Relaxed point defects in Hf3NbC4 (R-3m)

Each is one defect in a periodic cell, named by the atoms that it adds and removes. Nearby atoms may have rearranged, and its site needn't be the most stable one. Unless it was free, the lattice is the bulk crystal's, which may come from another functional.

Cu in place of one Hf atom (C36CuHf26Nb9), relaxed in r2SCAN:
72
Lattice="9.7516 0 0 -4.8758 -8.4452 0 13.0022 7.5068 -10.6229" pbc="T T T"
C 6.502 -1.876 -9.276
C 9.757 -1.875 -9.27
C 12.996 -1.876 -9.273
C 8.131 0.943 -9.27
C 11.378 0.939 -9.292
C 14.622 0.942 -9.278
C 9.749 3.748 -9.273
C 13.003 3.747 -9.278
C 16.254 3.754 -9.274
Hf 9.752 0 -7.951
Hf 13.004 -0.003 -7.966
Hf 11.375 2.819 -7.966
Hf 14.628 2.815 -7.963
Hf 4.877 -2.815 -7.943
Hf 8.127 -2.817 -7.947
Hf 11.375 -2.811 -7.944
Hf 6.5 0.002 -7.947
Hf 8.129 2.812 -7.944
C 3.249 -3.754 -6.584
C 6.5 -3.758 -6.595
C 9.754 -3.758 -6.593
C 4.871 -0.937 -6.595
C 8.126 -0.938 -6.588
C 11.383 -0.935 -6.591
C 6.498 1.881 -6.593
C 9.758 1.88 -6.591
C 13.001 1.876 -6.605
Nb 6.532 -1.859 -5.295
Nb 9.719 -1.859 -5.29
Nb 13.002 -1.863 -5.312
Nb 8.126 0.901 -5.29
Nb 11.38 0.94 -5.323
Nb 14.623 0.942 -5.321
Nb 9.763 3.746 -5.312
Nb 13.003 3.747 -5.321
Nb 16.242 3.747 -5.314
C 8.126 -2.85 -4.127
C 6.471 0.018 -4.127
C 9.78 0.017 -4.124
C 4.886 -2.809 -4.038
C 11.364 -2.807 -4.037
C 13.001 -0.003 -4.048
C 8.127 2.8 -4.037
C 11.374 2.816 -4.048
C 14.628 2.815 -4.049
Hf 3.251 -3.753 -2.69
Hf 6.513 -3.719 -2.683
Hf 9.739 -3.72 -2.684
Hf 4.911 -0.945 -2.683
Hf 11.342 -0.945 -2.683
Hf 6.524 1.849 -2.684
Hf 9.729 1.849 -2.683
Hf 13.001 1.876 -2.697
Cu 8.128 -0.937 -2.106
C 1.622 -4.694 -1.365
C 4.881 -4.694 -1.363
C 8.125 -4.68 -1.361
C 3.251 -1.871 -1.363
C 4.885 0.932 -1.361
C 11.367 0.933 -1.358
C 3.25 -7.459 -1.307
C 0.041 -1.901 -1.307
C 6.459 -1.901 -1.31
Hf 0.001 -5.63 -0.017
Hf 3.252 -5.635 -0.014
Hf 6.499 -5.63 -0.014
Hf 1.622 -2.811 -0.014
Hf 4.881 -2.812 -0.011
Hf 8.127 -2.81 -0.017
Hf 3.25 -0.002 -0.014
Hf 6.506 -0.002 -0.017
Hf 9.748 -0.002 -0.014

Cu in place of one Nb atom (C36CuHf27Nb8), relaxed in r2SCAN:
72
Lattice="9.7516 0 0 -4.8758 -8.4452 0 13.0022 7.5068 -10.6229" pbc="T T T"
Hf 8.124 -0.94 -10.619
Hf 16.256 1.87 -10.607
Hf 11.374 4.69 -10.619
Hf 14.623 4.697 -10.606
Hf 19.5 7.505 -10.619
C 6.497 -1.879 -9.251
C 9.749 -1.882 -9.276
C 13.002 -1.88 -9.279
C 8.121 0.938 -9.276
C 11.372 0.936 -9.289
C 14.626 0.937 -9.276
C 9.749 3.754 -9.279
C 13.001 3.753 -9.276
C 16.251 3.752 -9.269
Hf 9.754 0.001 -7.954
Hf 12.986 0.002 -7.962
Hf 11.371 2.8 -7.962
Hf 4.887 -2.809 -7.91
Hf 8.11 -2.812 -7.911
Hf 11.379 -2.813 -7.932
Hf 6.496 -0.016 -7.911
Hf 8.129 2.816 -7.932
Hf 14.622 2.812 -7.932
C 3.256 -3.75 -6.582
C 9.743 -3.75 -6.579
C 8.2 -0.896 -6.613
C 11.374 -0.932 -6.59
C 14.55 -0.897 -6.596
C 6.5 1.868 -6.579
C 9.756 1.87 -6.59
C 12.993 1.871 -6.587
C 11.373 4.604 -6.596
Nb 1.615 -4.698 -5.289
Nb 8.085 -4.657 -5.322
Nb 4.893 -4.645 -5.309
Nb 3.3 -1.886 -5.309
Nb 9.73 -1.882 -5.314
Nb 4.885 0.885 -5.322
Nb 8.111 0.922 -5.314
Nb 11.378 0.939 -5.335
Cu 6.922 -1.634 -5.186
C 4.786 -2.867 -4.036
C 8.187 -2.851 -4.017
C 11.373 -2.825 -4.034
C 9.75 -0.001 -4.041
C 13.008 -0.007 -4.046
C 6.501 0.07 -4.017
C 8.116 2.817 -4.034
C 11.374 2.823 -4.046
C 14.634 2.819 -4.04
Hf 3.234 -3.763 -2.661
Hf 9.753 -3.753 -2.671
Hf 6.498 -3.734 -2.716
Hf 4.891 -0.95 -2.716
Hf 8.124 -0.94 -2.689
Hf 11.378 -0.943 -2.691
Hf 6.502 1.878 -2.671
Hf 9.748 1.88 -2.691
Hf 13.005 1.878 -2.693
C 8.119 -4.693 -1.351
C 6.5 -1.877 -1.368
C 4.871 0.932 -1.351
C 11.376 0.938 -1.355
C 1.619 -4.695 -1.336
C 4.874 -4.693 -1.348
C 3.249 -1.878 -1.348
C 9.75 -1.875 -1.341
C 8.127 0.936 -1.341
Hf -0.002 -5.631 -0.005
Hf 6.493 -5.627 -0.017
Hf 4.875 -2.816 -0.001
Hf 3.249 -0.009 -0.017

Cu in place of one C atom (C35CuHf27Nb9), relaxed in r2SCAN:
72
Lattice="9.7516 0 0 -4.8758 -8.4452 0 13.0022 7.5068 -10.6229" pbc="T T T"
Hf 8.12 -0.942 -10.612
C 6.5 -1.877 -9.284
C 9.751 -1.876 -9.279
C 13.002 -1.879 -9.281
C 8.127 0.938 -9.279
C 11.38 0.94 -9.28
C 14.624 0.939 -9.279
C 9.75 3.754 -9.281
C 13.001 3.75 -9.279
C 16.255 3.754 -9.283
Hf 4.877 -2.814 -7.957
Hf 11.375 -2.813 -7.954
Hf 9.846 0.054 -8.031
Hf 16.157 0.055 -8.035
Hf 8.127 2.813 -7.954
Hf 13.002 5.52 -8.035
Hf 13.001 -0.008 -7.933
Hf 11.369 2.818 -7.933
Hf 14.634 2.819 -7.934
C 3.25 -3.754 -6.594
C 6.497 -3.759 -6.586
C 9.758 -3.758 -6.588
C 4.869 -0.94 -6.586
C 11.384 -0.942 -6.587
C 6.5 1.885 -6.588
C 9.752 1.885 -6.587
C 13.003 1.877 -6.581
Cu 8.125 -0.939 -6.501
Nb 8.129 -4.677 -5.31
Nb 13.006 -1.862 -5.322
Nb 4.89 0.933 -5.31
Nb 11.369 0.934 -5.299
Nb 9.766 3.749 -5.322
Nb 16.245 3.749 -5.335
Nb 6.329 -1.976 -5.222
Nb 9.927 -1.976 -5.222
Nb 8.128 1.14 -5.222
C 4.865 -2.821 -4.009
C 8.126 -2.825 -4.04
C 11.388 -2.82 -4.014
C 6.493 0.005 -4.04
C 9.76 0.005 -4.038
C 13.003 0.011 -4.04
C 8.127 2.827 -4.014
C 11.386 2.81 -4.04
C 14.619 2.81 -4.043
Hf 3.252 -3.752 -2.686
Hf 6.505 -3.766 -2.665
Hf 9.745 -3.763 -2.658
Hf 4.867 -0.929 -2.665
Hf 8.129 -0.937 -2.716
Hf 11.379 -0.925 -2.654
Hf 6.489 1.876 -2.658
Hf 9.764 1.872 -2.654
Hf 13 1.875 -2.684
C 9.752 -1.879 -1.353
C 8.125 0.939 -1.353
C 11.378 0.939 -1.353
C 1.619 -4.695 -1.342
C 4.878 -4.695 -1.343
C 8.129 -4.694 -1.347
C 3.249 -1.873 -1.343
C 6.503 -1.876 -1.346
C 4.875 0.941 -1.347
Hf -0.003 -5.632 -0.014
Hf 3.252 -5.618 -0.021
Hf 6.497 -5.617 -0.014
Hf 1.636 -2.82 -0.021
Hf 4.875 -2.815 0.001
Hf 8.112 -2.814 -0.024
Hf 3.26 -0.01 -0.014
Hf 6.495 -0.013 -0.024
